Relaxed structures: Fm-3m Co2MnSn(111) on F-43m ZnS(111)A

3 cells of Co2MnSn(111) on 4 of ZnS(111)A, with [11-2] along [10-1]; the film is strained by +4.5% and +4.5% in the plane and −4.9% along its normal. The learned potential PET-MAD placed the film on the substrate, for up to three pairs of terminations. DFT then relaxed up to 6 Å on each side of the interface, with the rest of the substrate held and the rest of the film rigid, and the same atoms of each slab alone.

The interface (24 Co, 12 Mn, 32 S, 12 Sn and 32 Zn atoms), relaxed in r2SCAN+rVV10:
112
Lattice="7.595 0 0 -3.7975 6.5775 0 0 0 50.4" pbc="T T F"
Zn -0.002 6.574 7.026
S 1.969 1.057 7.844
S 5.622 1.058 7.836
S 3.798 4.388 7.759
S 0.003 4.468 7.857
Zn -0.002 2.191 8.427
Zn 3.796 2.352 8.739
Zn -2.036 5.405 8.744
Zn 2.04 5.409 8.742
S 0 2.194 10.835
S 3.797 2.2 11.038
S -1.904 5.479 11.044
S 1.905 5.481 11.04
Zn 0.001 0.033 11.754
Zn 3.798 0.003 11.76
Zn -1.873 3.274 11.753
Zn 1.873 3.276 11.752
S 0 0 14.079
S 3.798 0 14.079
S -1.899 3.289 14.079
S 1.899 3.289 14.079
Zn 1.899 1.096 14.854
Zn 5.696 1.096 14.854
Zn 0 4.385 14.854
Zn 3.797 4.385 14.854
S 1.899 1.096 17.18
S 5.696 1.096 17.18
S 0 4.385 17.18
S 3.797 4.385 17.18
Zn 0 2.192 17.955
Zn 3.797 2.192 17.955
Zn -1.899 5.481 17.955
Zn 1.899 5.481 17.955
S 0 2.192 20.28
S 3.797 2.192 20.28
S -1.899 5.481 20.28
S 1.899 5.481 20.28
Zn 0 0 21.056
Zn 3.798 0 21.056
Zn -1.899 3.289 21.056
Zn 1.899 3.289 21.056
S 0 0 23.381
S 3.798 0 23.381
S -1.899 3.289 23.381
S 1.899 3.289 23.381
Zn 1.899 1.096 24.156
Zn 5.696 1.096 24.156
Zn 0 4.385 24.156
Zn 3.797 4.385 24.156
S 5.673 1.033 26.474
S 1.816 1.145 26.476
S 0.005 4.386 26.503
S 3.865 4.429 26.474
Zn 3.775 2.203 27.047
Zn -0.105 2.212 27.33
Zn 1.928 5.418 27.305
Zn -1.835 5.551 27.31
S 3.754 2.252 29.375
S -0.466 2.22 29.638
S 2.1 5.211 29.628
S -1.658 5.844 29.619
Zn 4.732 0.303 30.533
Zn 1.554 2.314 30.533
Zn 4.729 4.222 30.533
Co 7.463 0.096 31.02
Co -0.093 4.439 31.023
Co 3.732 2.264 31.49
Mn 2.371 0.018 32.072
Mn -1.283 2.287 32.081
Mn 2.382 4.538 32.081
Co 4.916 0.156 32.908
Co 1.222 2.281 32.902
Co 4.916 4.407 32.907
Sn 7.479 0.09 33.66
Sn -0.114 4.476 33.662
Sn 3.673 2.281 33.901
Co 2.39 0.047 34.57
Co 6.248 2.283 34.575
Co 2.393 4.513 34.574
Mn 4.956 0.068 35.432
Mn 1.119 2.284 35.432
Mn 4.957 4.5 35.432
Co 7.476 0.095 36.248
Co -0.119 4.481 36.247
Co 3.679 2.288 36.342
Sn 2.411 0.095 37.13
Sn 6.209 2.287 37.13
Sn 2.411 4.48 37.13
Co 4.943 0.095 37.945
Co 1.145 2.287 37.945
Co 4.943 4.48 37.945
Mn 7.474 0.095 38.759
Mn 3.677 2.287 38.759
Mn -0.121 4.48 38.759
Co 2.411 0.095 39.574
Co 6.209 2.287 39.574
Co 2.411 4.48 39.574
Sn 4.943 0.095 40.388
Sn 1.145 2.287 40.388
Sn 4.943 4.48 40.388
Co 7.474 0.095 41.203
Co 3.677 2.287 41.203
Co -0.121 4.48 41.203
Mn 2.411 0.095 42.017
Mn 6.209 2.287 42.017
Mn 2.411 4.48 42.017
Co 4.943 0.095 42.832
Co 1.145 2.287 42.832
Co 4.943 4.48 42.832
Sn 7.474 0.095 43.646
Sn 3.677 2.287 43.646
Sn -0.121 4.48 43.646

The strained slab of Fm-3m Co2MnSn(111) alone (24 Co, 12 Mn and 12 Sn atoms), relaxed in r2SCAN+rVV10:
48
Lattice="7.595 0 0 -3.7975 6.5775 0 0 0 25.6" pbc="T T F"
Co 3.511 2.476 6.516
Co -0.294 4.67 6.516
Co 7.316 0.242 6.724
Mn 2.433 0.285 7.386
Mn 5.949 2.633 7.386
Mn 2.141 4.498 7.386
Co 4.948 0.276 7.936
Co 0.892 2.321 7.941
Co 4.678 4.828 7.928
Sn 3.508 2.475 9.015
Sn -0.291 4.668 9.014
Sn 7.299 0.287 9.18
Co 2.257 0.284 9.843
Co 6.028 2.494 9.844
Co 2.23 4.65 9.842
Mn 4.764 0.282 10.654
Mn 0.978 2.48 10.653
Mn 4.773 4.664 10.651
Co 3.506 2.477 11.529
Co -0.292 4.669 11.529
Co 7.304 0.285 11.616
Sn 2.24 0.284 12.393
Sn 6.038 2.477 12.393
Sn 2.24 4.669 12.393
Co 4.772 0.284 13.207
Co 0.975 2.477 13.207
Co 4.772 4.669 13.207
Mn 7.304 0.284 14.022
Mn 3.506 2.477 14.022
Mn -0.291 4.669 14.022
Co 2.24 0.284 14.836
Co 6.038 2.477 14.836
Co 2.24 4.669 14.836
Sn 4.772 0.284 15.651
Sn 0.975 2.477 15.651
Sn 4.772 4.669 15.651
Co 7.304 0.284 16.465
Co 3.506 2.477 16.465
Co -0.291 4.669 16.465
Mn 2.24 0.284 17.28
Mn 6.038 2.477 17.28
Mn 2.24 4.669 17.28
Co 4.772 0.284 18.094
Co 0.975 2.477 18.094
Co 4.772 4.669 18.094
Sn 7.304 0.284 18.909
Sn 3.506 2.477 18.909
Sn -0.291 4.669 18.909

The interface (24 Co, 12 Mn, 32 S, 12 Sn and 32 Zn atoms), relaxed in r2SCAN+rVV10:
112
Lattice="7.595 0 0 -3.7975 6.5775 0 0 0 50.4" pbc="T T F"
S 1.9 1.062 6.894
S -0.032 4.409 6.897
S 3.834 4.409 6.895
Zn 0.385 2.419 7.828
Zn 3.415 2.419 7.826
Zn 1.9 5.043 7.827
Zn -1.897 5.488 7.769
S -0.017 2.185 10.092
S 3.81 2.186 10.091
S -1.898 5.483 10.114
S 1.898 5.5 10.091
Zn -1.901 3.311 10.87
Zn 1.896 3.291 10.883
Zn -3.78 6.568 10.871
Zn -0.018 6.57 10.87
S 0 0 13.2
S 3.798 0 13.2
S -1.899 3.289 13.2
S 1.899 3.289 13.2
Zn 1.899 1.096 13.975
Zn 5.696 1.096 13.975
Zn 0 4.385 13.975
Zn 3.797 4.385 13.975
S 1.899 1.096 16.3
S 5.696 1.096 16.3
S 0 4.385 16.3
S 3.797 4.385 16.3
Zn 0 2.192 17.075
Zn 3.797 2.192 17.075
Zn -1.899 5.481 17.075
Zn 1.899 5.481 17.075
S 0 2.192 19.401
S 3.797 2.192 19.401
S -1.899 5.481 19.401
S 1.899 5.481 19.401
Zn 0 0 20.176
Zn 3.798 0 20.176
Zn -1.899 3.289 20.176
Zn 1.899 3.289 20.176
S 0 0 22.501
S 3.798 0 22.501
S -1.899 3.289 22.501
S 1.899 3.289 22.501
Zn 1.899 1.096 23.277
Zn 5.696 1.096 23.277
Zn 0 4.385 23.277
Zn 3.797 4.385 23.277
S 1.873 1.076 25.611
S 5.612 1.131 25.555
S 0.05 4.375 25.631
S 3.85 4.424 25.616
Zn -0.071 2.137 26.325
Zn 3.737 2.228 26.359
Zn 1.965 5.557 26.37
Zn -1.825 5.476 26.469
S -0.183 1.949 28.643
S 3.595 2.323 28.722
S 1.995 5.694 28.652
Zn 1.505 3.471 28.76
S -1.708 5.49 28.834
Zn 5.649 3.264 29.481
Zn 3.95 5.733 30.157
Zn 4.201 0.707 30.325
Co 6.789 1.357 30.982
S 0.907 3.8 30.999
Co -0.967 5.217 31.027
Co 3.152 3.242 31.062
Mn 1.698 1.017 31.992
Mn 1.838 5.653 31.954
Mn 5.43 3.179 32.129
Co 4.267 5.417 32.638
Co 4.198 1.053 32.718
Co 0.319 3.147 32.898
Sn 6.738 0.999 33.642
Sn 2.975 3.248 33.673
Sn -0.853 5.453 33.658
Co 1.681 1.064 34.474
Co 5.508 3.227 34.527
Co 1.675 5.42 34.461
Mn 4.215 1.039 35.326
Mn 4.218 5.433 35.31
Mn 0.419 3.233 35.37
Co 6.747 1.046 36.181
Co 2.952 3.238 36.188
Co -0.849 5.432 36.181
Sn 1.684 1.048 37.039
Sn 5.481 3.241 37.039
Sn 1.684 5.433 37.039
Co 4.215 1.048 37.854
Co 0.418 3.241 37.854
Co 4.216 5.433 37.854
Mn 6.747 1.048 38.668
Mn 2.95 3.241 38.668
Mn -0.848 5.433 38.668
Co 1.684 1.048 39.483
Co 5.481 3.241 39.483
Co 1.684 5.433 39.483
Sn 4.215 1.048 40.297
Sn 0.418 3.241 40.297
Sn 4.216 5.433 40.297
Co 6.747 1.048 41.112
Co 2.95 3.241 41.112
Co -0.848 5.433 41.112
Mn 1.684 1.048 41.926
Mn 5.481 3.241 41.926
Mn 1.684 5.433 41.926
Co 4.215 1.048 42.741
Co 0.418 3.241 42.741
Co 4.216 5.433 42.741
Sn 6.747 1.048 43.555
Sn 2.95 3.241 43.555
Sn -0.848 5.433 43.555
